Relaxed structures: K0.5Na0.5TaO3/Ba0.5Pb0.5TiO3 on Ba0.5Pb0.5TiO3(001)

Each layer is strained to the substrate's lattice, and an alloy is one ordered cell. In a superlattice, the layers' middles were held while the interfaces relaxed.

Bulk K0.5Na0.5TaO3, strained in its (001) plane, started from a⁻a⁻c⁻ tilts (K0.5Na0.5TaO3), relaxed in r2SCAN:
{"group": "P2/c", "cell": {"a": 5.606, "b": 5.606, "c": 7.935, "beta": 90.01}, "sites": [["K", "2e", 0, 0.5, 0.25], ["Na", "2f", 0.5, 0, 0.25], ["O", "2e", 0, 0.0001, 0.75], ["O", "2f", 0.5, 0.4999, 0.75], ["O", "4g", 0.252, 0.248, 0], ["O", "4g", 0.2522, 0.2478, 0.5], ["Ta", "2a", 0, 0, 0], ["Ta", "2b", 0.5, 0.5, 0]]}

A superlattice of the two layers (5 Ba, 7 K, 6 Na, 72 O, 6 Pb, 13 Ta and 11 Ti atoms), relaxed in r2SCAN:
120
Lattice="5.606 0 0 0 5.606 0 0 0 47.5981" pbc="T T T"
O 1.388 1.405 0.01
O 4.218 1.404 0.01
O 1.388 4.202 0.01
O 4.218 4.201 0.011
O 0 0 2.01
Ba 2.803 0 1.986
Pb 0 2.803 2.04
O 2.803 2.803 1.981
Ti 0 0 3.931
O 1.397 1.415 3.969
O 4.209 1.415 3.968
Ti 2.803 2.803 3.994
O 1.397 4.191 3.969
O 4.209 4.191 3.968
Ba 2.803 0 5.949
O 2.804 2.803 5.949
O 5.605 0 5.961
Pb 0 2.803 5.968
Ti 0 0 7.929
O 1.394 1.409 7.928
O 4.212 1.409 7.931
Ti 2.803 2.803 7.929
O 1.394 4.197 7.928
O 4.212 4.197 7.931
O 0.002 0 9.912
Ba 2.803 0 9.912
Pb 0 2.803 9.912
O 2.8 2.803 9.912
Ti 0 0 11.894
O 1.394 1.409 11.896
O 4.212 1.409 11.892
Ti 2.803 2.803 11.894
O 1.394 4.197 11.896
O 4.212 4.197 11.892
Ba 2.803 0 13.876
O 5.604 0 13.876
Pb 0 2.803 13.876
O 2.806 2.803 13.876
Ti 0 0 15.86
O 1.394 1.409 15.86
O 4.212 1.409 15.862
Ti 2.804 2.803 15.86
O 1.394 4.197 15.86
O 4.211 4.197 15.862
O 0 0 17.841
Pb 0.001 2.803 17.804
O 2.802 2.803 17.841
Ba 2.803 0 17.866
Ti 0 0 19.823
O 1.376 1.427 19.818
O 4.23 1.427 19.817
Ti 2.803 2.803 19.823
O 1.375 4.179 19.818
O 4.23 4.179 19.817
Pb 5.605 2.803 21.559
K 2.803 0 21.753
O 5.605 0 21.805
O 2.803 2.803 21.805
Ta 0 0 23.788
O 1.392 1.411 23.802
O 4.213 1.41 23.804
Ta 2.803 2.803 23.788
O 1.392 4.196 23.803
O 4.213 4.196 23.804
O 0.001 0 25.777
K 2.803 0 25.779
Na 0.002 2.803 25.793
O 2.8 2.802 25.777
Ta 0 0 27.758
O 1.389 1.414 27.762
O 4.216 1.414 27.76
Ta 2.803 2.803 27.758
O 1.389 4.192 27.761
O 4.217 4.192 27.76
O -0.001 0 29.744
K 2.803 0 29.743
O 2.804 2.804 29.744
Na 5.605 2.803 29.743
Ta 0 0 31.726
O 1.389 1.414 31.726
O 4.216 1.413 31.726
Ta 2.803 2.803 31.726
O 1.39 4.193 31.726
O 4.217 4.192 31.726
O 0 0 33.71
K 2.803 0 33.71
Na 0 2.803 33.71
O 2.803 2.802 33.71
Ta 0 0 35.694
O 1.389 1.414 35.694
O 4.216 1.413 35.694
Ta 2.803 2.803 35.694
O 1.39 4.193 35.694
O 4.217 4.192 35.694
O 0 0 37.678
K 2.803 0 37.678
Na 0 2.803 37.678
O 2.803 2.804 37.678
Ta 2.803 2.803 39.649
Ta 0 0 39.667
O 1.391 1.414 39.66
O 4.216 1.414 39.66
O 1.391 4.192 39.661
O 4.216 4.192 39.66
O 0.001 0 41.645
K 2.804 0 41.642
Na 0.001 2.803 41.645
O 2.804 2.802 41.639
Ta 0.001 0 43.641
O 1.391 1.413 43.624
O 4.216 1.413 43.624
Ta 2.804 2.803 43.601
O 1.392 4.193 43.624
O 4.216 4.193 43.624
O 0 0 45.618
K 2.803 0 45.615
O 2.804 2.804 45.597
Na 5.605 2.803 45.66
Ti 0 0 47.507
Ta 2.803 2.803 47.541
